Relaxed surfaces of Ca2Ag14Pd3 (R-3m)

Miller indices refer to the conventional cell with roughly a = 9.4 Å, c = 13.9 Å. A slab's termination, or an adsorbate's site, needn't be the most stable one. Unless it was free, the lattice is the bulk crystal's, which may come from another functional.

A (01-15) slab (56 Ag, 8 Ca and 12 Pd atoms), relaxed in r2SCAN with the first 29 atoms held:
76
Lattice="9.4644 0 0 4.7322 14.4314 0 0 0 26.1207" pbc="T T F"
Ca 4.732 9.24 11.063
Ag 8.042 9.005 11.206
Ag 10.887 9.005 11.206
Ag 2.373 2.111 11.307
Ag 7.091 2.111 11.307
Ag 4.732 0.694 11.37
Ag 2.846 6.673 12.001
Ag 6.619 6.673 12.001
Pd 7.098 13.888 12.001
Pd 11.83 13.888 12.001
Ag 4.732 12.652 12.632
Ag 7.091 11.234 12.695
Ag 11.837 11.234 12.695
Ag 1.423 4.34 12.796
Ag 8.042 4.34 12.796
Ca 4.732 4.106 12.939
Ag 9.464 7.122 13.32
Pd 9.464 10.009 13.322
Ag 9.464 12.896 13.325
Ca 9.464 1.481 13.706
Ag 3.309 1.247 13.849
Ag 6.155 1.247 13.849
Ag 7.091 8.784 13.95
Ag 11.837 8.784 13.95
Ag 4.732 7.366 14.013
Pd 2.366 6.13 14.644
Pd 7.098 6.13 14.644
Ag 6.619 13.346 14.644
Ag 12.31 13.346 14.644
Ag 3.34 5.283 7.625
Ag 6.125 5.283 7.625
Ca 9.464 5.376 8.001
Ag 4.732 7.984 8.09
Ag 1.471 2.417 8.543
Ag 7.993 2.417 8.543
Ag 9.464 8.683 8.794
Ag 6.823 9.857 8.774
Ag 12.106 9.857 8.774
Ca 4.732 2.719 8.954
Pd 7.193 7.207 9.258
Pd 11.736 7.207 9.258
Ag 2.806 0.07 9.362
Ag 6.658 0.07 9.362
Ag 4.732 6.013 10.044
Ag 2.358 4.598 10.127
Ag 7.106 4.598 10.127
Ag 6.131 12.138 10.114
Ag 12.798 12.138 10.114
Ag 9.464 0.385 10.427
Ca 9.464 11.869 10.428
Pd 9.464 3.316 10.655
Ag 9.464 6.289 10.747
Ag 9.464 4.794 15.141
Ag 2.404 3.506 15.364
Ag 7.061 3.506 15.364
Ag 8.047 11.074 15.387
Ag 10.882 11.074 15.387
Ca 4.732 10.695 15.634
Pd 4.732 2.334 15.927
Ag 4.732 5.205 15.988
Ag 9.464 13.849 16.071
Ca 9.464 8.285 16.201
Ag 2.379 0.984 16.493
Ag 7.085 0.984 16.493
Ag 3.293 7.779 16.572
Ag 6.171 7.779 16.572
Ag 4.732 14.029 16.639
Ag 7.923 5.654 17.221
Ag 11.006 5.654 17.221
Pd 7.055 12.775 17.284
Pd 11.874 12.775 17.284
Ag 7.103 10.108 17.836
Ag 11.826 10.108 17.836
Ag 9.464 11.524 17.78
Pd 4.732 9.1 18.402
Ag 4.732 11.805 18.412
